Relaxed surfaces of LiZn8S8GaSe2 (P21)

Miller indices refer to the conventional cell with roughly a = 7.7 Å, b = 5.4 Å, c = 19.2 Å, beta = 90.1°. A slab's termination, or an adsorbate's site, needn't be the most stable one. Unless it was free, the lattice is the bulk crystal's, which may come from another functional.

A (001) slab (2 Ga, 2 Li, 16 S, 4 Se and 16 Zn atoms), relaxed in r2SCAN+rVV10 with the first 16 atoms held:
40
Lattice="5.4213 0 0 0 7.6675 0 0 0 31.3999" pbc="T T F"
Zn 2.846 2.748 12.819
Se 1.333 4.696 12.833
Ga 2.714 6.677 12.775
S 1.421 0.893 12.887
Zn 0.109 0.939 14.783
S 4.094 2.774 14.815
Se 4.052 6.646 14.825
Zn 0.025 4.649 14.864
Zn 2.733 2.783 16.71
S 1.349 0.898 16.754
S 1.358 4.686 16.765
Zn 2.631 6.633 16.805
Zn 5.395 0.885 18.629
S 4.056 2.792 18.629
Zn 5.394 4.7 18.64
S 4.063 6.627 18.641
Se 3.894 2.922 6.882
S 4.082 6.809 6.862
Zn 5.085 4.907 7.542
Ga 5.053 0.985 7.568
Li 2.687 6.726 8.891
S 1.315 0.969 8.962
Zn 2.54 2.924 9.021
S 1.291 4.847 9.062
Zn 5.225 4.756 10.84
Li 5.418 0.933 10.942
S 3.997 2.82 10.865
S 3.997 6.702 10.959
S 1.323 0.874 20.544
Zn 2.668 2.791 20.488
S 1.331 4.711 20.535
Zn 2.676 6.628 20.501
S 4.06 2.798 22.376
S 4.061 6.621 22.389
Zn 5.398 0.877 22.496
Zn 5.413 4.709 22.485
Zn 2.353 2.823 23.874
Zn 2.349 6.597 23.88
S 1.257 4.708 24.416
Se 1.22 0.878 24.588

A (001) slab (2 Ga, 2 Li, 16 S, 4 Se and 16 Zn atoms), relaxed in r2SCAN+rVV10:
40
Lattice="5.4213 0 0 0 7.6675 0 0 0 31.6263" pbc="T T F"
S 4.023 2.926 7.011
S 3.937 6.861 7.137
Li 5.38 1.075 7.246
Zn 4.881 4.873 7.509
Zn 2.925 2.857 8.961
Ga 2.735 6.877 9
S 1.433 1.065 9.141
Se 1.387 4.854 9.069
Zn 0.119 1.117 11.042
S 4.105 2.946 11.036
Zn 0.063 4.801 11.102
Se 4.083 6.806 11.052
Zn 2.762 2.95 12.94
S 1.378 1.064 12.995
S 1.385 4.853 13.005
Zn 2.66 6.798 13.033
Zn 0 1.051 14.869
S 4.082 2.958 14.863
Zn 5.418 4.866 14.88
S 4.089 6.793 14.873
Zn 2.708 2.967 16.746
S 1.378 1.04 16.753
S 1.371 4.876 16.763
Zn 2.711 6.782 16.757
Zn 5.37 1.035 18.593
S 4.095 2.981 18.621
S 4.089 6.769 18.632
Zn 0.051 4.883 18.686
Zn 2.774 3.032 20.524
Se 1.372 1.027 20.574
S 1.394 4.887 20.59
Zn 2.83 6.717 20.584
S 4.144 6.768 22.486
Ga 0.025 0.956 22.626
Se 4.098 2.979 22.557
Zn 0.214 4.976 22.666
Zn 2.17 2.96 24.118
Li 2.67 6.758 24.38
S 1.227 0.972 24.489
S 1.312 4.907 24.615

A (100) slab (4 Ga, 4 Li, 32 S, 8 Se and 32 Zn atoms), relaxed in r2SCAN+rVV10:
80
Lattice="5.4213 0 0 0 19.2374 0 0 0 27.6804" pbc="T T F"
S 1.238 0.975 6.816
Se 1.434 16.391 6.905
S 1.375 12.377 6.998
S 1.416 4.812 7.051
S 1.365 8.624 7.068
Zn 0.353 2.857 7.547
Zn 0.395 14.339 7.455
Zn 0.176 18.424 7.548
Zn 0.347 6.691 7.644
Zn 0.271 10.505 7.611
Li 2.59 0.98 8.807
Zn 2.751 4.795 8.92
Zn 2.627 8.642 8.994
Zn 2.575 12.387 8.967
Se 4.007 14.38 9.018
Ga 2.674 16.433 8.965
S 4.072 2.906 9.094
S 4.001 6.765 9.097
S 3.991 10.543 9.116
S 3.941 18.264 9.055
S 1.291 1.052 10.878
S 1.311 12.464 10.944
S 1.383 16.334 10.877
Ga 5.364 2.821 10.986
Se 1.299 4.863 10.966
Zn 5.29 6.84 11.034
S 1.305 8.682 10.972
Zn 5.36 10.576 11.027
Zn 0.066 14.435 11.006
Li 5.364 18.329 10.971
Zn 2.686 12.521 12.829
S 4.043 14.421 12.823
Zn 2.786 16.413 12.753
Zn 2.455 0.857 12.855
Zn 2.635 8.703 12.884
S 3.998 10.596 12.897
S 3.971 18.34 12.862
Se 3.99 2.889 12.968
Zn 2.673 4.917 12.967
S 4.009 6.82 12.959
S 1.299 12.484 14.721
Zn 5.384 14.386 14.713
Se 1.279 16.414 14.712
S 1.26 0.963 14.819
S 1.288 8.708 14.783
Zn 5.345 10.601 14.796
Zn 5.166 18.446 14.825
Zn 0.075 2.891 14.927
S 1.332 4.882 14.858
Zn 5.397 6.783 14.851
Zn 2.579 12.463 16.646
Li 2.653 0.975 16.709
Zn 2.777 4.869 16.674
S 4.022 6.84 16.736
Zn 2.65 8.727 16.653
S 4.016 10.621 16.709
Se 4.009 14.441 16.714
Ga 2.653 16.482 16.694
S 4.094 2.97 16.803
S 4.002 18.252 16.802
S 1.23 1.039 18.625
S 1.28 8.76 18.565
S 1.291 12.538 18.583
S 1.361 16.397 18.586
Ga 5.385 2.871 18.715
Se 1.297 4.923 18.662
Zn 5.286 6.917 18.713
Zn 5.337 10.661 18.686
Zn 0.04 14.509 18.76
Li 5.301 18.323 18.873
Zn 3.057 12.612 20.036
Zn 2.887 0.88 20.132
Zn 2.982 8.798 20.069
Zn 3.064 16.446 20.134
Zn 3.106 4.964 20.225
S 4.076 10.679 20.612
S 4.127 14.491 20.629
S 4.086 6.927 20.682
Se 4.145 2.913 20.775
S 3.949 18.328 20.864

A (100) slab (4 Ga, 4 Li, 32 S, 8 Se and 32 Zn atoms), relaxed in r2SCAN+rVV10:
80
Lattice="5.4213 0 0 0 19.2374 0 0 0 27.5574" pbc="T T F"
S 1.419 16.217 6.831
S 1.389 1.026 6.898
Se 1.37 4.827 6.881
S 1.4 12.382 6.949
S 1.386 8.619 7.028
Li 0.143 18.164 7.093
Zn 0.392 14.361 7.422
Ga 0.35 2.804 7.545
Zn 0.238 6.804 7.617
Zn 0.315 10.541 7.569
Zn 2.729 16.321 8.66
Zn 2.466 0.683 8.93
Zn 2.678 12.468 8.858
S 4.041 14.344 8.905
S 3.992 18.234 8.861
Zn 2.66 4.859 8.997
Zn 2.632 8.658 8.975
S 4.002 10.529 9.04
Se 3.984 2.815 9.078
S 3.992 6.745 9.122
S 1.314 12.413 10.832
Zn 5.383 14.318 10.786
Se 1.314 16.33 10.774
Zn 5.184 18.319 10.835
S 1.261 0.886 10.878
S 1.349 4.809 10.932
S 1.299 8.636 10.92
Zn 5.353 10.542 10.944
Zn 5.406 6.715 11.025
Zn 0.089 2.82 11.074
Li 2.642 0.912 12.818
Zn 2.772 4.796 12.8
Zn 2.641 8.658 12.815
S 4.003 10.55 12.835
Zn 2.583 12.399 12.76
Se 4.006 14.378 12.801
Ga 2.656 16.42 12.762
S 3.989 18.2 12.801
S 4.079 2.895 12.887
S 4.004 6.769 12.862
S 1.292 8.687 14.722
Zn 5.352 10.579 14.742
S 1.294 12.468 14.695
S 1.369 16.343 14.671
Li 5.353 18.326 14.74
S 1.279 1.038 14.756
Ga 5.367 2.818 14.795
Se 1.295 4.86 14.756
Zn 5.293 6.838 14.798
Zn 0.061 14.441 14.758
Zn 2.696 12.522 16.533
Zn 2.799 16.417 16.483
Zn 2.642 8.695 16.614
S 4.01 10.601 16.637
S 4.06 14.429 16.625
Zn 2.473 0.918 16.722
S 4.025 6.825 16.725
S 3.971 18.351 16.679
Se 4.025 2.908 16.784
Zn 2.672 4.919 16.771
S 1.281 12.492 18.436
S 1.291 8.708 18.518
Se 1.274 16.422 18.48
Zn 5.343 10.579 18.583
Zn 5.371 14.379 18.56
Zn 5.177 18.554 18.628
S 1.282 1.004 18.696
S 1.33 4.893 18.652
Zn 5.388 6.769 18.7
Zn 0.019 2.916 18.897
Zn 2.949 12.433 19.941
Zn 3.026 8.696 19.989
Ga 3.06 16.433 20.013
Zn 3.103 4.876 20.136
Li 2.854 1.073 20.465
S 4.097 10.619 20.529
S 4.111 6.855 20.609
S 4.13 3.02 20.726
Se 4.081 14.41 20.676
S 4.099 18.211 20.66

A (001) slab (4 Ga, 4 Li, 32 S, 8 Se and 32 Zn atoms), relaxed in r2SCAN+rVV10 with the first 48 atoms held:
80
Lattice="5.4213 0 0 0 7.6675 0 0 0 50.863" pbc="T T F"
Zn 5.395 1.051 14.865
S 4.056 2.958 14.866
Zn 5.394 4.866 14.877
S 4.063 6.792 14.877
S 1.353 1.041 16.749
Zn 2.683 2.967 16.749
S 1.345 4.875 16.761
Zn 2.684 6.782 16.761
Zn 5.342 1.034 18.585
S 4.069 2.981 18.625
S 4.06 6.77 18.636
Zn 0.022 4.885 18.68
Zn 2.735 3.019 20.526
Se 1.342 1.022 20.565
S 1.384 4.893 20.575
Zn 2.82 6.729 20.606
S 4.131 6.774 22.503
Ga 0.004 0.99 22.615
Se 4.043 2.972 22.557
Zn 0.135 4.92 22.571
S 1.32 0.958 24.4
S 1.313 4.85 24.505
Li 2.721 6.736 24.49
Zn 2.521 2.905 24.596
Zn 5.231 4.762 26.267
Li 0.01 0.932 26.373
S 4.023 2.818 26.358
S 4.031 6.709 26.463
Ga 2.714 6.677 28.248
Zn 2.846 2.748 28.292
Se 1.333 4.696 28.306
S 1.421 0.893 28.36
Zn 0.109 0.939 30.257
S 4.094 2.774 30.288
Zn 0.025 4.649 30.337
Se 4.052 6.646 30.298
S 1.349 0.898 32.227
Zn 2.733 2.783 32.183
S 1.358 4.686 32.238
Zn 2.631 6.633 32.278
Zn 5.395 0.885 34.102
S 4.056 2.792 34.102
Zn 5.394 4.7 34.114
S 4.063 6.627 34.114
S 1.353 0.875 35.986
Zn 2.683 2.802 35.986
S 1.345 4.709 35.997
Zn 2.684 6.617 35.998
S 4.004 2.926 7.013
S 3.918 6.861 7.137
Li 5.362 1.073 7.247
Zn 4.863 4.873 7.508
Zn 2.905 2.855 8.962
Ga 2.716 6.877 9
S 1.413 1.064 9.14
Se 1.369 4.854 9.068
Zn 0.097 1.116 11.04
S 4.082 2.945 11.039
Zn 0.041 4.801 11.1
Se 4.059 6.805 11.056
Zn 2.738 2.95 12.942
S 1.353 1.064 12.993
S 1.36 4.853 13.003
Zn 2.636 6.798 13.036
Zn 5.347 0.869 37.827
S 4.07 2.815 37.86
Zn 0.027 4.717 37.921
S 4.063 6.604 37.87
Se 1.348 0.862 39.807
Zn 2.752 2.866 39.763
S 1.372 4.722 39.824
Zn 2.808 6.552 39.823
S 4.123 6.603 41.723
Se 4.079 2.814 41.795
Ga 0.005 0.791 41.863
Zn 0.194 4.812 41.901
Zn 2.153 2.794 43.355
Li 2.651 6.595 43.616
S 1.208 0.807 43.725
S 1.293 4.742 43.85
